Relaxed structures from a DFT study of these cases:
- solid Zr(BH4)4; molecular crystal, 1 formula unit per primitive cell
- gaseous Zr(BH4)4; 1 formula unit per primitive cell

They can include metastable forms, forms that only their symmetry keeps from distorting, and reference structures, such as a clean host or a free molecule. Many lattices were held, and may come from another functional.

The crystal (Zr(BH4)4), relaxed in rev-vdW-DF2 with the lattice free:
{"group": "P-43m", "cell": {"a": 5.797}, "sites": [["B", "4e", 0.2301, 0.2301, 0.7699], ["H", "4e", 0.3491, 0.3491, 0.6509], ["H", "12i", 0.0182, 0.2612, 0.7388], ["Zr", "1a", 0, 0, 0]]}

A free molecule (4 B, 16 H and 1 Zr atoms), relaxed in rev-vdW-DF2:
21
pbc="F F F"
H -1.551 -2.277 -2.167
H 1.937 2.25 -1.862
H -2.445 1.764 1.787
H 2.059 -1.738 2.241
H -1.072 -1.84 -0.224
H 0.195 -1.329 -1.667
H -1.524 -0.353 -1.462
H 1.097 1.839 -0.04
H 0.127 1.308 -1.691
H 1.774 0.337 -1.151
H -1.52 1.508 -0.022
H -0.456 1.296 1.643
H -1.808 -0.074 1.146
H 1.495 -1.506 0.286
H 0.135 -1.274 1.716
H 1.557 0.091 1.467
B -1.023 -1.501 -1.429
B 1.278 1.484 -1.228
B -1.612 1.163 1.179
B 1.358 -1.146 1.478
Zr 0 0 0
